Relaxed structures: Fm-3m NaF(100) on Immm Rb2PtS2(001)

5 cells of NaF(100) on 2 of Rb2PtS2(001), with [031] along [010]; the film is strained by +1.3% and +1.0% in the plane and −0.2% along its normal. The learned potential PET-MAD placed the film on the substrate, for up to three pairs of terminations. DFT then relaxed up to 6 Å on each side of the interface, with the rest of the substrate held and the rest of the film rigid, and the same atoms of each slab alone.

The interface (40 F, 40 Na, 10 Pt, 20 Rb and 20 S atoms), relaxed in r2SCAN+rVV10:
130
Lattice="0 7.2623 0 -7.283 0 0 0 0 56" pbc="T T F"
Rb -5.463 3.635 7.206
Rb -1.821 3.635 7.206
Pt -5.469 0.001 8.869
Pt -1.827 0.001 8.869
S -3.646 1.522 8.867
S -0.005 1.522 8.867
S -3.649 5.741 8.867
S -0.008 5.741 8.867
Rb -5.469 3.631 10.824
Rb -1.827 3.631 10.824
Rb -7.282 7.261 11.903
Rb -3.64 7.261 11.903
S -5.462 2.104 13.802
S -1.821 2.104 13.802
Pt -3.642 3.631 13.802
Pt 0 3.631 13.802
S -5.462 5.158 13.802
S -1.821 5.158 13.802
Rb -3.642 0 15.68
Rb 0 0 15.68
Rb -5.462 3.631 16.82
Rb -1.821 3.631 16.82
Pt -5.462 0 18.698
Pt -1.821 0 18.698
S -3.642 1.527 18.698
S 0 1.527 18.698
S -3.642 5.736 18.698
S 0 5.736 18.698
Rb -5.462 3.631 20.576
Rb -1.821 3.631 20.576
Rb -3.642 0 21.716
Rb 0 0 21.716
S -5.462 2.104 23.594
S -1.821 2.104 23.594
Pt -3.642 3.631 23.594
Pt 0 3.631 23.594
S -5.462 5.158 23.594
S -1.821 5.158 23.594
Rb -7.278 7.26 25.533
Rb -3.636 7.259 25.521
Rb -5.45 3.644 26.593
Rb -1.803 3.645 26.573
S -7.257 1.519 28.528
S -3.621 1.515 28.504
Pt -5.44 0.004 28.58
Pt -1.798 0.004 28.57
S -7.258 5.754 28.61
S -3.623 5.752 28.57
Rb -1.802 3.608 30.069
Rb -5.412 3.609 30.171
Na -5.105 7.212 32.395
Na -2.209 1.315 32.714
F -4.38 2.213 32.678
F -5.843 4.951 32.704
Na -0.714 5.829 32.703
F -7.279 0.691 32.817
F -1.464 3.574 32.756
F -2.931 6.453 32.806
Na -6.598 2.789 32.934
Na -3.641 4.357 32.916
F -2.187 1.408 35.033
Na -4.373 2.095 35.038
Na -5.838 5.061 35.042
F -0.741 5.743 35.034
F -5.102 7.209 35.024
Na -7.278 0.649 35.063
F -6.555 2.859 35.109
Na -1.465 3.578 35.076
F -3.657 4.292 35.101
Na -2.93 6.498 35.057
F -0.006 0.668 37.343
Na -2.187 1.4 37.339
F -4.37 2.117 37.34
F -1.462 3.576 37.35
F -5.835 5.037 37.342
Na -0.735 5.753 37.34
F -2.916 6.484 37.341
Na -5.101 7.209 37.336
Na -6.553 2.852 37.356
Na -3.652 4.301 37.355
Na -0.004 0.672 39.626
F -2.188 1.398 39.626
Na -4.373 2.124 39.626
F -6.558 2.85 39.626
Na -1.46 3.577 39.626
F -3.645 4.303 39.626
Na -5.83 5.029 39.626
F -0.732 5.755 39.626
Na -2.917 6.482 39.626
F -5.102 7.208 39.626
F -0.004 0.672 41.895
Na -2.188 1.398 41.895
F -4.373 2.124 41.895
Na -6.558 2.85 41.895
F -1.46 3.577 41.895
Na -3.645 4.303 41.895
F -5.83 5.029 41.895
Na -0.732 5.755 41.895
F -2.917 6.482 41.895
Na -5.102 7.208 41.895
Na -0.004 0.672 44.164
F -2.188 1.398 44.164
Na -4.373 2.124 44.164
F -6.558 2.85 44.164
Na -1.46 3.577 44.164
F -3.645 4.303 44.164
Na -5.83 5.029 44.164
F -0.732 5.755 44.164
Na -2.917 6.482 44.164
F -5.102 7.208 44.164
F -7.281 0.676 46.444
Na -2.182 1.402 46.449
F -4.367 2.128 46.444
Na -6.552 2.854 46.449
F -1.454 3.581 46.444
Na -3.639 4.307 46.449
F -5.824 5.033 46.444
Na -0.726 5.759 46.449
F -2.911 6.486 46.444
Na -5.095 7.211 46.449
Na -0.003 0.671 48.715
F -2.188 1.398 48.749
Na -4.373 2.123 48.715
F -6.557 2.851 48.749
Na -1.46 3.576 48.715
F -3.644 4.303 48.749
Na -5.829 5.028 48.715
F -0.731 5.756 48.749
Na -2.916 6.481 48.715
F -5.101 7.208 48.749

The strained slab of Fm-3m NaF(100) alone (40 F and 40 Na atoms), relaxed in r2SCAN+rVV10:
80
Lattice="0 7.2623 0 -7.283 0 0 0 0 30.24" pbc="T T F"
F -7.274 0.672 7.139
F -4.361 2.124 7.14
F -1.448 3.577 7.14
F -5.817 5.03 7.14
F -2.904 6.482 7.139
Na -2.176 1.399 7.156
Na -6.547 2.851 7.158
Na -3.632 4.303 7.158
Na -0.719 5.755 7.156
Na -5.089 7.208 7.156
Na -7.273 0.672 9.426
F -2.176 1.399 9.431
Na -4.361 2.124 9.426
F -6.546 2.851 9.43
Na -1.448 3.577 9.427
F -3.633 4.304 9.43
Na -5.819 5.031 9.427
F -0.72 5.756 9.431
Na -2.906 6.482 9.426
F -5.089 7.209 9.431
F -7.272 0.674 11.712
Na -2.174 1.399 11.712
F -4.359 2.126 11.711
Na -6.545 2.852 11.713
F -1.447 3.578 11.711
Na -3.632 4.304 11.713
F -5.817 5.031 11.711
Na -0.719 5.757 11.712
F -2.904 6.483 11.712
Na -5.088 7.209 11.711
Na -7.273 0.673 13.993
F -2.175 1.4 13.993
Na -4.36 2.126 13.993
F -6.545 2.852 13.993
Na -1.447 3.578 13.993
F -3.632 4.305 13.993
Na -5.816 5.031 13.993
F -0.718 5.757 13.993
Na -2.903 6.483 13.993
F -5.088 7.21 13.993
F -7.273 0.673 16.262
Na -2.175 1.4 16.262
F -4.36 2.126 16.262
Na -6.545 2.852 16.262
F -1.447 3.578 16.262
Na -3.632 4.305 16.262
F -5.816 5.031 16.262
Na -0.718 5.757 16.262
F -2.903 6.483 16.262
Na -5.088 7.21 16.262
Na -7.273 0.673 18.531
F -2.175 1.4 18.531
Na -4.36 2.126 18.531
F -6.545 2.852 18.531
Na -1.447 3.578 18.531
F -3.632 4.305 18.531
Na -5.816 5.031 18.531
F -0.718 5.757 18.531
Na -2.903 6.483 18.531
F -5.088 7.21 18.531
F -7.267 0.678 20.811
Na -2.169 1.403 20.816
F -4.354 2.13 20.811
Na -6.539 2.856 20.816
F -1.441 3.583 20.811
Na -3.625 4.308 20.816
F -5.811 5.035 20.811
Na -0.712 5.761 20.816
F -2.897 6.488 20.811
Na -5.082 7.213 20.816
Na -7.273 0.672 23.083
F -2.174 1.4 23.116
Na -4.359 2.125 23.083
F -6.544 2.852 23.116
Na -1.446 3.577 23.083
F -3.631 4.305 23.116
Na -5.816 5.03 23.083
F -0.718 5.757 23.116
Na -2.903 6.482 23.083
F -5.087 7.21 23.116
